Relaxed structures: In0.1875Ga0.8125As0.6875Sb0.3125/In0.25Al0.75As0.75Sb0.25 on InP(001)

Each layer is strained to the substrate's lattice, and an alloy is one quasirandom cell.

A superlattice of the two layers (Al20As35Ga20In8Sb13), relaxed in r2SCAN:
96
Lattice="8.3226 0 0 0 8.3226 0 0 0 35.2673" pbc="T T T"
Ga 4.097 0 0.643
Ga 4.177 4.162 0.731
In 0.126 -0.001 0.806
Ga 8.3 4.16 0.94
As 2.141 4.16 2.21
As 6.178 4.15 2.248
As 2.246 0.004 2.283
Sb 6.139 0.013 2.286
Ga 2.163 2.1 3.648
Ga 2.154 6.226 3.624
Ga 6.19 6.135 3.697
Ga 6.18 2.189 3.757
As 0.019 6.161 4.944
As 0.038 2.168 4.988
As 4.159 6.23 5.108
As 4.135 2.089 5.191
Ga 0.074 4.185 6.409
Ga 4.079 4.204 6.497
In 8.303 8.307 6.489
Ga 4.17 8.27 6.572
As 2.058 4.276 7.861
Sb 6.25 4.17 7.974
As 2.146 8.199 7.982
As 6.172 8.295 8.076
In 2.115 2.122 9.333
Ga 2.029 6.187 9.432
Ga 6.189 2.005 9.481
Ga 6.3 6.294 9.553
As 0.041 6.154 10.926
Sb 8.274 2.161 11.011
Sb 4.122 6.231 11.064
Sb 4.185 2.095 11.156
In 0.109 8.209 12.537
Ga -0.001 4.267 12.566
Ga 4.167 4.195 12.72
Ga 4.048 8.3 12.67
As 6.282 4.213 14.044
As 2.046 4.194 14.055
Sb 6.191 8.297 14.148
As 2.131 8.311 14.184
Ga 2.063 2.121 15.494
Ga 6.271 2.22 15.516
Ga 2.082 6.219 15.529
Ga 6.247 6.123 15.587
As -0.001 2.119 16.939
As 4.17 2.149 16.87
As 4.159 6.183 16.916
As 0.004 6.214 16.954
Al 4.254 0.008 18.163
Al 8.223 0.002 18.288
Al 4.136 4.159 18.33
Al 0.019 4.167 18.365
As 6.217 4.168 19.684
Sb 2.138 8.318 19.722
As 6.177 8.316 19.71
As 2.099 4.17 19.758
Al 6.136 2.111 21.07
Al 6.138 6.208 21.111
Al 2.196 2.18 21.202
Al 2.193 6.144 21.244
Sb 8.288 2.025 22.59
As 4.207 2.214 22.612
As 4.207 6.102 22.674
Sb 8.285 6.288 22.668
In 4.234 0.023 24.091
Al 4.192 4.121 24.208
Al 8.195 0.034 24.272
In 8.321 4.117 24.373
Sb 2.016 0.087 25.76
As 6.275 0.106 25.769
As 2.228 4.059 25.771
As 6.111 4.06 25.763
Al 6.225 2.103 27.243
In 6.231 6.23 27.234
Al 2.104 2.172 27.351
In 2.098 6.157 27.353
As 4.203 2.092 28.7
As 8.285 2.133 28.704
As 4.208 6.239 28.878
As 8.28 6.209 28.883
Al 4.248 0.041 30.117
Al 8.217 0.042 30.128
Al 4.202 4.129 30.144
Al 8.281 4.132 30.23
As 2.133 4.141 31.514
Sb 2.089 0.021 31.621
As 6.21 0.024 31.613
As 6.187 4.14 31.608
Al 6.124 2.095 33.022
Al 2.197 6.092 33.027
Al 6.125 6.229 32.987
Al 2.199 2.232 33.061
As 4.162 2.113 34.543
Sb 8.32 2.214 34.486
Sb 8.318 6.109 34.472
As 4.162 6.21 34.522
